Relaxed structures from a DFT study of a Ge dangling bond (backed by three Ge) near the interface of GeO2 on Ge(001)

They can include metastable forms and reference structures, such as a clean host or a free molecule. Learned potentials proposed many of the starting structures, and made any amorphous part.

A reaction's end (Ge124H7O63, charge +1), relaxed in r2SCAN:
194
Lattice="11.3532 0 0 0 11.3532 0 0.4811 -0.3806 28.5721" pbc="T T T"
O 5.016 4.818 0.108
H 4.363 9.27 0.06
O 5.792 0.567 0.592
O 3.164 2.826 0.824
O 8.578 8.228 0.79
H 11.15 5.427 1.024
Ge 7.215 1.368 1.312
Ge 2.035 7.433 1.28
Ge 9.762 9.473 1.304
Ge 1.97 1.65 1.437
Ge 4.285 4.025 1.512
Ge 10.186 4.356 1.526
Ge 3.868 9.164 1.484
Ge 7.454 7.108 1.657
Ge 0.2 8.398 2.648
Ge 8.609 11.19 2.646
Ge 2.95 5.635 2.743
Ge 3.058 11.178 2.697
Ge 0.185 2.751 2.754
Ge 5.921 2.789 2.83
Ge 5.74 8.354 2.856
Ge 8.748 5.594 3.022
Ge 10.076 1.264 4.085
Ge 1.528 9.881 4.142
Ge 4.494 1.256 4.152
Ge 1.558 4.2 4.189
Ge 7.193 9.862 4.166
Ge 7.265 4.171 4.314
Ge 4.401 6.909 4.274
Ge 10.223 7.048 4.259
Ge 3.029 2.729 5.526
Ge 8.715 2.692 5.597
Ge 2.966 8.426 5.575
Ge 8.686 8.462 5.562
Ge 0.12 11.258 5.584
Ge 5.82 5.549 5.709
Ge 0.209 5.588 5.68
Ge 5.86 11.259 5.653
Ge 1.576 1.339 6.96
Ge 10.109 4.144 7.025
Ge 7.279 7.034 7.005
Ge 4.407 9.827 7.01
Ge 10.075 9.85 7.039
Ge 7.293 1.314 7.053
Ge 4.403 4.106 7.061
Ge 1.613 7.01 7.07
Ge 2.983 -0.085 8.387
Ge 0.191 2.74 8.432
Ge 8.679 5.591 8.404
Ge 0.152 8.417 8.444
Ge 5.85 8.428 8.434
Ge 8.687 -0.094 8.487
Ge 5.857 2.719 8.457
Ge 3.019 5.571 8.477
Ge 4.399 1.306 9.836
Ge 7.273 4.187 9.83
Ge 1.596 9.844 9.824
Ge 10.136 1.33 9.874
Ge 1.582 4.153 9.887
Ge 4.459 6.998 9.872
Ge 10.08 6.989 9.858
Ge 7.249 9.84 9.889
Ge 8.719 2.806 11.235
Ge 0.203 -0.121 11.268
Ge 5.782 -0.101 11.273
Ge 3.026 2.729 11.291
Ge 5.865 5.567 11.285
Ge 11.499 5.579 11.28
Ge 3.025 8.445 11.25
Ge 8.669 8.406 11.295
Ge 7.212 1.413 12.555
Ge 1.591 7.027 12.634
Ge 1.625 1.279 12.705
Ge 4.418 4.182 12.716
Ge 10.107 4.176 12.743
Ge 7.246 6.983 12.725
Ge 10.133 9.824 12.68
Ge 4.4 9.838 12.753
Ge 8.644 0.007 13.876
Ge 11.574 2.698 14.085
Ge 5.9 2.79 14.117
Ge 2.971 5.624 14.082
Ge 0.237 8.401 14.134
Ge 5.776 8.367 14.149
Ge 2.974 -0.142 14.248
Ge 8.691 5.621 14.168
Ge 7.395 9.811 15.257
Ge 10.073 1.263 15.376
Ge 4.383 1.449 15.52
Ge 1.608 4.162 15.486
Ge 7.274 4.206 15.595
Ge 10.215 6.948 15.58
Ge 4.279 7.02 15.631
Ge 1.555 9.796 15.743
H 5.277 0.494 16.594
Ge 9.227 8.929 16.562
Ge 10.896 10.792 16.74
Ge 8.949 2.888 16.785
Ge 11.355 5.266 16.935
Ge 5.643 5.481 16.925
Ge 3.286 3.125 16.964
Ge 6.414 10.739 17.237
O 10.113 4.079 17.341
Ge 2.931 8.389 17.272
O 4.49 4.281 17.572
H 7.216 0.384 18.065
O 8.358 8.905 18.149
O 6.344 6.471 18.227
O 8.427 2.153 18.314
H 0.591 5.613 18.282
O 10.779 0.193 18.354
O 2.52 2.476 18.411
Ge 4.668 9.614 18.498
O 2.053 7.45 18.566
O 3.973 11.061 19.234
O 10.634 7.558 19.273
O 6.744 3.89 19.58
Ge 9.155 8.448 19.654
O 1.08 9.767 19.674
Ge 8.25 2.998 19.829
Ge 6.33 7.174 19.838
Ge 0.916 8.03 19.789
O 5.393 8.65 19.793
Ge 11.053 10.825 19.918
Ge 2.607 2.944 20.102
O 9.647 3.972 20.166
O 3.861 4.133 20.326
O 1.128 3.754 20.497
O 7.95 7.492 20.452
O 9.674 9.889 20.503
Ge 5.521 4.348 20.769
Ge 3.979 0.2 20.91
O 11.468 0.761 20.975
O 5.679 6.068 21.028
O 2.852 1.514 21.062
O 8.059 1.861 21.138
O 5.617 0.67 21.292
Ge 10.952 3.887 21.326
O 1.2 7.601 21.453
O 3.515 10.185 21.87
Ge 6.605 1.847 22.116
O 10.865 5.443 22.059
O 5.906 3.453 22.216
O 10.67 2.757 22.618
O 5.701 8.379 22.592
Ge 11.205 1.097 22.674
Ge 0.407 6.734 22.775
O 10.02 -0.014 23.248
Ge 4.429 9.465 23.171
O 3.391 2.806 23.582
O 10.436 7.565 23.61
O 1.263 0.964 23.696
O 7.035 1.448 23.735
O 7.709 6.403 23.728
O 1.704 6.243 23.844
Ge 6.118 7.152 23.803
H 3.939 3.489 23.988
O 4.671 6.121 23.974
O 3.222 8.607 24.094
O 5.03 10.811 24.113
Ge 3.178 6.918 24.541
Ge 2.099 2.215 24.592
Ge 9.245 6.723 24.62
Ge 6.569 0.043 24.657
O 7.93 10.295 24.654
Ge 9.521 -0.309 24.909
O 1.009 3.543 24.887
O 10.07 5.25 25.092
O 6.027 8.228 25.196
O 10.516 9.767 25.536
H 9.489 0.938 25.766
O 2.818 1.492 26.01
Ge 11.248 4.302 25.98
O 8.746 7.628 26.047
O 6.41 0.652 26.288
O 3.071 6.689 26.271
Ge 7.102 8.013 26.546
O 1.721 10.157 26.497
O 10.381 2.997 26.781
O 11.797 7.712 26.919
Ge 11.534 9.433 26.888
Ge 2.659 0.139 27.087
O 0.858 5.09 27.221
O 6.395 6.604 27.291
Ge 1.732 6.616 27.426
O 6.919 9.452 27.524
O 4.198 10.764 27.493
O 8.132 4.357 27.647
Ge 5.938 10.928 27.57
Ge 9.362 3.222 28.203
Ge 6.956 5.405 28.441
O 10.8 9.919 28.406
O 1.773 0.658 28.504
O 8.603 1.652 28.511

A reaction's end (Ge124H7O63, charge +1), relaxed in r2SCAN:
194
Lattice="11.3532 0 0 0 11.3532 0 0.4811 -0.3806 28.5721" pbc="T T T"
O 4.997 4.807 0.104
H 4.339 9.263 0.065
O 5.775 0.558 0.589
O 3.144 2.816 0.82
O 8.555 8.217 0.785
H 11.128 5.421 1.03
Ge 7.197 1.363 1.313
Ge 2.015 7.428 1.29
Ge 9.741 9.46 1.306
Ge 1.949 1.642 1.435
Ge 4.264 4.016 1.51
Ge 10.163 4.349 1.531
Ge 3.847 9.158 1.49
Ge 7.43 7.1 1.657
Ge 8.586 11.179 2.645
Ge 2.926 5.622 2.745
Ge 0.172 8.386 2.655
Ge 3.03 11.169 2.702
Ge 0.16 2.739 2.754
Ge 5.896 2.778 2.831
Ge 5.715 8.343 2.861
Ge 8.719 5.583 3.025
Ge 10.049 1.252 4.086
Ge 1.499 9.871 4.147
Ge 4.466 1.246 4.156
Ge 1.531 4.188 4.191
Ge 7.167 9.852 4.169
Ge 7.237 4.159 4.317
Ge 4.374 6.897 4.278
Ge 10.193 7.036 4.265
Ge 2.999 2.716 5.532
Ge 8.685 2.678 5.599
Ge 2.936 8.413 5.578
Ge 8.654 8.45 5.568
Ge 11.442 11.247 5.589
Ge 5.789 5.535 5.713
Ge 0.179 5.574 5.683
Ge 5.83 11.246 5.657
Ge 1.544 1.327 6.967
Ge 10.077 4.13 7.028
Ge 7.245 7.02 7.009
Ge 4.375 9.814 7.014
Ge 10.042 9.839 7.045
Ge 7.261 1.301 7.057
Ge 4.37 4.094 7.067
Ge 1.581 6.998 7.073
Ge 2.95 -0.1 8.391
Ge 0.155 2.728 8.439
Ge 8.643 5.574 8.406
Ge 5.811 8.41 8.44
Ge 11.471 8.404 8.448
Ge 8.65 -0.108 8.495
Ge 5.823 2.704 8.461
Ge 2.984 5.558 8.482
Ge 4.364 1.291 9.841
Ge 7.235 4.174 9.837
Ge 1.561 9.831 9.83
Ge 10.098 1.317 9.88
Ge 1.547 4.141 9.894
Ge 4.419 6.984 9.883
Ge 10.043 6.972 9.857
Ge 7.207 9.822 9.895
Ge 8.674 2.787 11.242
Ge 5.737 -0.125 11.28
Ge 11.521 -0.129 11.271
Ge 2.989 2.715 11.293
Ge 5.82 5.545 11.294
Ge 11.464 5.573 11.285
Ge 2.984 8.433 11.261
Ge 8.63 8.383 11.295
Ge 7.166 1.39 12.559
Ge 1.602 1.253 12.709
Ge 4.385 4.152 12.729
Ge 10.073 4.16 12.739
Ge 1.549 7.02 12.653
Ge 7.202 6.965 12.73
Ge 10.099 9.802 12.67
Ge 4.344 9.828 12.773
Ge 8.583 -0.052 13.859
Ge 5.803 2.703 14.128
Ge 11.559 2.697 14.069
Ge 2.928 5.6 14.083
Ge 8.659 5.604 14.167
Ge 5.746 8.364 14.151
Ge 11.54 8.405 14.15
Ge 2.951 -0.118 14.277
Ge 10.052 1.222 15.317
Ge 7.284 9.86 15.308
Ge 1.598 4.121 15.505
Ge 7.173 4.185 15.539
Ge 4.216 7.028 15.617
Ge 10.145 6.971 15.589
Ge 4.477 1.261 15.65
Ge 1.512 9.803 15.764
Ge 8.931 2.913 16.646
Ge 9.108 8.939 16.599
Ge 10.81 10.774 16.76
Ge 3.298 3.024 16.925
Ge 11.328 5.274 16.906
Ge 5.578 5.466 16.88
Ge 5.986 11.122 16.886
O 10.053 4.085 17.285
Ge 2.908 8.408 17.289
O 4.471 4.231 17.535
H 6.848 0.618 17.819
O 6.402 6.384 18.167
O 8.357 8.871 18.221
H 0.524 5.598 18.277
O 10.513 0.206 18.416
O 8.665 2.055 18.375
O 2.469 2.446 18.389
Ge 4.689 9.695 18.375
H 9.376 1.328 18.46
O 2.055 7.469 18.612
O 3.947 11.054 19.239
O 10.639 7.516 19.336
O 6.863 3.812 19.502
O 5.482 8.698 19.627
O 0.981 9.809 19.578
Ge 6.343 7.183 19.729
Ge 9.153 8.393 19.701
Ge 0.906 8.063 19.802
Ge 8.344 2.985 19.923
Ge 10.959 10.818 19.965
Ge 2.643 2.889 20.07
O 9.763 3.927 20.155
O 3.961 4.007 20.244
O 1.231 3.781 20.547
O 7.936 7.418 20.454
O 9.647 9.829 20.594
Ge 5.597 4.325 20.666
Ge 3.985 0.176 20.906
O 5.654 6.049 20.884
O 11.403 0.781 20.978
O 2.84 1.477 21.07
O 8.114 1.804 21.169
O 5.621 0.695 21.266
Ge 11.054 3.92 21.352
O 1.186 7.735 21.495
O 3.534 10.156 21.863
O 10.913 5.502 22.004
Ge 6.615 1.838 22.116
O 6.029 3.49 22.139
O 10.719 2.801 22.638
O 5.695 8.341 22.573
Ge 11.224 1.129 22.695
Ge 0.421 6.79 22.779
Ge 4.442 9.441 23.168
O 10.028 0.043 23.285
O 3.427 2.837 23.597
O 10.43 7.574 23.62
O 1.307 0.98 23.673
O 7.009 1.469 23.747
O 7.718 6.386 23.73
O 1.716 6.254 23.827
Ge 6.128 7.137 23.803
H 3.931 3.557 23.998
O 4.68 6.107 23.984
O 3.242 8.602 24.114
O 5.046 10.806 24.08
Ge 2.133 2.225 24.596
Ge 9.25 6.715 24.629
Ge 3.187 6.91 24.551
O 7.936 10.31 24.639
Ge 6.568 0.044 24.659
Ge 9.52 -0.297 24.937
O 1.027 3.535 24.906
O 10.091 5.241 25.069
O 6.046 8.231 25.182
O 10.505 9.762 25.538
H 9.476 0.933 25.818
O 2.845 1.479 26.002
Ge 11.249 4.293 25.987
O 8.746 7.611 26.057
O 6.399 0.642 26.29
O 3.07 6.663 26.275
Ge 7.099 8 26.55
O 1.705 10.166 26.478
O 10.367 2.995 26.778
O 0.453 7.706 26.891
Ge 11.531 9.425 26.887
Ge 2.657 0.131 27.082
O 0.846 5.087 27.231
O 6.379 6.593 27.28
Ge 1.728 6.611 27.434
O 6.918 9.444 27.519
O 4.191 10.737 27.474
O 8.116 4.355 27.64
Ge 5.928 10.914 27.571
Ge 9.345 3.219 28.204
Ge 6.936 5.396 28.439
O 10.796 9.899 28.407
O 1.765 0.651 28.493
O 8.582 1.65 28.508

A reaction's end (Ge124H7O63, charge +1), relaxed in HSE06:
194
Lattice="11.3532 0 0 0 11.3532 0 0.4811 -0.3806 28.5721" pbc="T T T"
O 5.01 4.84 0.146
H 4.335 9.295 0.076
O 5.808 0.55 0.584
O 8.58 8.242 0.822
O 3.159 2.832 0.861
H 11.163 5.432 1.039
Ge 7.208 1.357 1.326
Ge 2.031 7.428 1.294
Ge 9.765 9.48 1.327
Ge 1.967 1.655 1.456
Ge 4.279 4.03 1.533
Ge 10.189 4.364 1.536
Ge 3.858 9.168 1.505
Ge 7.455 7.115 1.663
Ge 0.196 8.395 2.662
Ge 3.047 11.181 2.717
Ge 8.605 11.191 2.665
Ge 0.179 2.753 2.766
Ge 5.914 2.783 2.839
Ge 2.944 5.638 2.761
Ge 5.736 8.355 2.866
Ge 8.743 5.596 3.03
Ge 10.071 1.266 4.096
Ge 4.487 1.256 4.165
Ge 1.551 4.201 4.2
Ge 1.52 9.878 4.154
Ge 7.186 9.862 4.178
Ge 7.26 4.169 4.318
Ge 4.396 6.912 4.285
Ge 10.218 7.048 4.27
Ge 3.023 2.73 5.533
Ge 8.711 2.694 5.603
Ge 2.961 8.428 5.582
Ge 8.68 8.462 5.569
Ge 0.113 11.258 5.593
Ge 5.816 5.548 5.713
Ge 0.203 5.589 5.689
Ge 5.855 11.259 5.663
Ge 1.571 1.34 6.964
Ge 10.103 4.145 7.031
Ge 7.274 7.033 7.007
Ge 4.401 9.827 7.017
Ge 10.067 9.851 7.045
Ge 7.288 1.316 7.058
Ge 4.396 4.106 7.066
Ge 1.608 7.011 7.075
Ge 2.977 -0.083 8.39
Ge 0.186 2.74 8.434
Ge 8.674 5.593 8.406
Ge 0.145 8.418 8.446
Ge 5.845 8.427 8.435
Ge 8.681 -0.092 8.491
Ge 5.852 2.72 8.459
Ge 3.013 5.571 8.479
Ge 4.394 1.308 9.837
Ge 7.267 4.189 9.83
Ge 1.59 9.845 9.824
Ge 10.131 1.331 9.874
Ge 1.577 4.152 9.888
Ge 4.454 6.998 9.87
Ge 10.074 6.99 9.86
Ge 7.243 9.839 9.889
Ge 8.716 2.809 11.231
Ge 3.02 8.445 11.245
Ge 0.196 -0.12 11.266
Ge 5.777 -0.102 11.27
Ge 3.02 2.73 11.29
Ge 5.857 5.567 11.282
Ge 11.495 5.58 11.277
Ge 8.664 8.408 11.295
Ge 7.209 1.413 12.544
Ge 1.588 7.027 12.628
Ge 1.621 1.277 12.7
Ge 4.413 4.181 12.715
Ge 10.104 4.176 12.739
Ge 7.24 6.982 12.718
Ge 4.394 9.837 12.747
Ge 10.129 9.825 12.68
Ge 8.643 0.014 13.87
Ge 11.572 2.7 14.076
Ge 5.901 2.788 14.102
Ge 2.966 5.627 14.078
Ge 5.769 8.365 14.138
Ge 11.588 8.402 14.124
Ge 2.966 -0.147 14.236
Ge 8.686 5.622 14.157
Ge 7.389 9.815 15.239
Ge 10.07 1.273 15.371
Ge 4.376 1.447 15.499
Ge 1.601 4.164 15.48
Ge 7.269 4.204 15.578
Ge 4.276 7.024 15.624
Ge 10.208 6.954 15.563
Ge 1.549 9.793 15.73
Ge 9.226 8.94 16.541
H 5.252 0.496 16.578
Ge 10.898 10.799 16.727
Ge 8.942 2.896 16.779
Ge 3.282 3.122 16.946
Ge 11.343 5.271 16.919
Ge 5.641 5.476 16.905
Ge 6.408 10.741 17.222
O 10.092 4.099 17.316
Ge 2.927 8.392 17.259
O 4.494 4.27 17.53
H 7.194 0.415 18.032
O 8.367 8.924 18.128
O 6.358 6.444 18.209
O 10.806 0.178 18.347
O 8.42 2.161 18.303
H 0.594 5.62 18.258
O 2.542 2.466 18.398
O 2.047 7.45 18.541
Ge 4.663 9.614 18.491
O 10.63 7.567 19.248
O 3.99 11.049 19.253
O 6.755 3.886 19.585
Ge 9.155 8.454 19.628
O 5.397 8.624 19.749
O 1.082 9.745 19.662
Ge 8.253 2.993 19.823
Ge 6.338 7.159 19.807
Ge 0.91 8.014 19.766
Ge 11.071 10.813 19.908
Ge 2.621 2.938 20.082
O 9.658 3.946 20.163
O 3.873 4.123 20.298
O 7.952 7.494 20.412
O 1.131 3.724 20.472
O 9.686 9.886 20.474
Ge 5.524 4.346 20.756
Ge 3.996 0.198 20.92
O 11.513 0.716 20.984
O 5.684 6.063 20.996
O 2.891 1.526 21.053
O 8.052 1.863 21.128
O 5.624 0.67 21.309
Ge 10.966 3.864 21.312
O 1.171 7.578 21.426
O 3.534 10.195 21.891
Ge 6.609 1.853 22.114
O 10.894 5.406 22.062
O 5.904 3.451 22.197
O 10.691 2.723 22.587
O 5.691 8.367 22.597
Ge 11.25 1.079 22.672
Ge 0.404 6.721 22.761
Ge 4.441 9.464 23.186
O 10.091 -0.041 23.267
O 3.4 2.861 23.628
O 10.427 7.528 23.599
O 1.307 0.993 23.689
O 7.029 1.467 23.735
O 7.698 6.389 23.72
O 1.71 6.264 23.823
Ge 6.111 7.137 23.794
H 3.945 3.538 24.04
O 4.663 6.119 23.976
O 3.243 8.606 24.111
O 5.064 10.8 24.118
Ge 3.175 6.918 24.541
Ge 2.111 2.24 24.612
Ge 9.231 6.703 24.609
O 7.948 10.328 24.64
Ge 6.586 0.062 24.659
Ge 9.545 -0.311 24.911
O 0.99 3.535 24.912
O 10.055 5.243 25.108
O 6.032 8.205 25.185
O 10.49 9.761 25.592
H 9.521 0.951 25.747
O 2.813 1.516 26.031
Ge 11.232 4.301 25.994
O 8.726 7.611 26.025
O 6.419 0.646 26.293
O 3.052 6.673 26.264
Ge 7.093 8.001 26.538
O 1.699 10.209 26.494
O 10.368 3.007 26.803
Ge 11.543 9.451 26.917
O 0.478 7.742 26.967
Ge 2.663 0.159 27.096
O 0.833 5.108 27.223
O 6.401 6.6 27.298
Ge 1.735 6.611 27.437
O 6.893 9.44 27.5
O 4.2 10.779 27.482
Ge 5.937 10.924 27.567
O 8.114 4.338 27.689
Ge 9.357 3.219 28.225
O 10.828 9.923 28.444
O 1.792 0.664 28.52
Ge 6.95 5.409 28.452
O 8.62 1.653 28.557

A reaction's end (Ge124H7O63, charge +1), relaxed in HSE06:
194
Lattice="11.3532 0 0 0 11.3532 0 0.4811 -0.3806 28.5721" pbc="T T T"
O 5.011 4.847 0.149
H 4.345 9.302 0.083
O 5.803 0.554 0.58
O 8.58 8.248 0.826
O 3.16 2.837 0.863
H 11.164 5.435 1.037
Ge 7.203 1.36 1.325
Ge 2.033 7.436 1.296
Ge 9.766 9.485 1.332
Ge 1.97 1.659 1.459
Ge 4.28 4.036 1.535
Ge 10.191 4.369 1.541
Ge 3.861 9.175 1.511
Ge 7.455 7.122 1.668
Ge 0.198 8.401 2.666
Ge 3.051 11.186 2.724
Ge 8.604 11.197 2.666
Ge 0.181 2.757 2.77
Ge 5.915 2.786 2.841
Ge 2.945 5.644 2.763
Ge 5.738 8.36 2.875
Ge 8.746 5.602 3.034
Ge 10.072 1.27 4.099
Ge 4.491 1.261 4.172
Ge 1.554 4.206 4.205
Ge 1.523 9.882 4.159
Ge 7.191 9.869 4.185
Ge 7.263 4.172 4.32
Ge 4.397 6.915 4.29
Ge 10.222 7.053 4.275
Ge 3.027 2.735 5.539
Ge 8.713 2.698 5.607
Ge 2.963 8.431 5.588
Ge 8.684 8.466 5.574
Ge 0.114 11.261 5.597
Ge 5.818 5.55 5.716
Ge 0.206 5.593 5.695
Ge 5.859 11.265 5.672
Ge 1.575 1.341 6.967
Ge 10.106 4.146 7.036
Ge 7.277 7.035 7.009
Ge 4.406 9.829 7.021
Ge 7.294 1.325 7.07
Ge 4.4 4.11 7.073
Ge 1.611 7.014 7.084
Ge 10.072 9.854 7.051
Ge 2.984 -0.081 8.393
Ge 0.191 2.741 8.437
Ge 8.675 5.596 8.409
Ge 5.849 8.426 8.438
Ge 8.686 -0.09 8.498
Ge 5.853 2.728 8.473
Ge 3.017 5.573 8.487
Ge 0.148 8.421 8.456
Ge 4.397 1.309 9.845
Ge 7.271 4.202 9.846
Ge 1.601 9.847 9.829
Ge 10.141 1.332 9.881
Ge 1.581 4.15 9.893
Ge 4.459 7.001 9.878
Ge 10.075 6.987 9.865
Ge 7.244 9.84 9.891
Ge 8.72 2.809 11.235
Ge 0.215 -0.116 11.271
Ge 5.781 -0.105 11.274
Ge 3.025 2.731 11.298
Ge 5.851 5.578 11.305
Ge 11.497 5.576 11.28
Ge 3.024 8.442 11.253
Ge 8.668 8.413 11.296
Ge 7.211 1.412 12.545
Ge 1.593 7.018 12.631
Ge 1.63 1.28 12.718
Ge 4.421 4.172 12.726
Ge 10.11 4.173 12.744
Ge 7.253 7 12.741
Ge 10.151 9.816 12.669
Ge 4.383 9.852 12.757
Ge 8.67 0.01 13.842
Ge 11.575 2.7 14.09
Ge 5.88 2.753 14.105
Ge 2.96 5.61 14.079
Ge 0.239 8.391 14.122
Ge 8.691 5.618 14.158
Ge 5.744 8.388 14.167
Ge 2.985 -0.135 14.269
Ge 7.428 9.862 15.265
Ge 10.073 1.257 15.374
Ge 1.626 4.131 15.498
Ge 7.264 4.184 15.545
Ge 4.521 1.334 15.607
Ge 4.267 7.005 15.628
Ge 10.209 6.951 15.561
Ge 1.549 9.778 15.735
Ge 9.223 8.924 16.591
Ge 10.896 10.783 16.739
Ge 5.855 10.943 16.705
Ge 8.918 2.878 16.765
Ge 3.325 3.056 16.929
Ge 11.343 5.244 16.913
Ge 5.65 5.45 16.88
O 10.082 4.075 17.291
Ge 2.896 8.341 17.273
O 4.501 4.249 17.512
O 6.396 6.43 18.156
O 8.428 8.8 18.173
O 8.362 2.15 18.28
H 0.568 5.595 18.262
O 10.794 0.141 18.369
O 2.552 2.432 18.38
Ge 4.633 9.655 18.422
O 2.067 7.386 18.574
H 7.382 11.003 18.887
O 4.024 11.078 19.248
O 10.667 7.459 19.333
H 6.916 -0.009 19.366
O 6.741 3.912 19.567
O 5.527 8.713 19.607
O 1.09 9.69 19.635
Ge 6.359 7.181 19.735
Ge 9.197 8.363 19.676
Ge 8.228 2.996 19.799
Ge 0.941 7.96 19.803
Ge 11.084 10.756 19.917
Ge 2.607 2.924 20.056
O 9.644 3.939 20.138
O 3.85 4.115 20.281
O 1.109 3.706 20.42
O 7.951 7.435 20.437
O 9.723 9.809 20.506
Ge 5.498 4.388 20.718
Ge 3.991 0.21 20.921
O 5.601 6.117 20.896
O 11.539 0.656 20.99
O 2.867 1.522 21.048
O 8.022 1.9 21.135
O 5.601 0.726 21.327
Ge 10.958 3.854 21.281
O 1.219 7.571 21.472
O 3.547 10.187 21.869
O 10.915 5.391 22.05
Ge 6.581 1.92 22.124
O 5.892 3.526 22.181
O 10.699 2.705 22.552
O 5.689 8.37 22.588
Ge 11.263 1.064 22.664
Ge 0.416 6.699 22.776
Ge 4.442 9.469 23.181
O 10.094 -0.038 23.27
O 3.4 2.863 23.63
O 10.43 7.512 23.596
O 1.315 0.989 23.689
O 6.986 1.524 23.747
O 7.696 6.391 23.716
Ge 6.112 7.146 23.79
O 1.709 6.25 23.86
H 3.925 3.562 24.031
O 4.665 6.127 23.975
O 3.241 8.61 24.103
O 5.056 10.812 24.107
Ge 3.179 6.925 24.548
Ge 2.109 2.241 24.612
Ge 9.228 6.699 24.608
O 7.934 10.368 24.625
Ge 6.569 0.098 24.652
Ge 9.537 -0.293 24.912
O 0.976 3.526 24.907
O 10.048 5.238 25.111
O 6.033 8.214 25.18
O 10.462 9.77 25.605
H 9.522 0.972 25.745
O 2.81 1.524 26.036
Ge 11.232 4.303 25.996
O 8.722 7.612 26.02
O 6.401 0.662 26.292
O 3.065 6.697 26.275
Ge 7.091 8.007 26.535
O 1.682 10.226 26.482
O 10.372 3.013 26.813
Ge 11.533 9.46 26.916
O 0.478 7.752 26.96
Ge 2.658 0.163 27.095
O 0.844 5.116 27.213
O 6.4 6.609 27.3
Ge 1.737 6.623 27.436
O 6.894 9.451 27.492
O 4.193 10.773 27.476
Ge 5.93 10.93 27.562
O 8.116 4.348 27.693
Ge 9.356 3.225 28.232
O 10.831 9.927 28.45
O 1.795 0.663 28.526
Ge 6.95 5.418 28.455
O 8.615 1.659 28.558
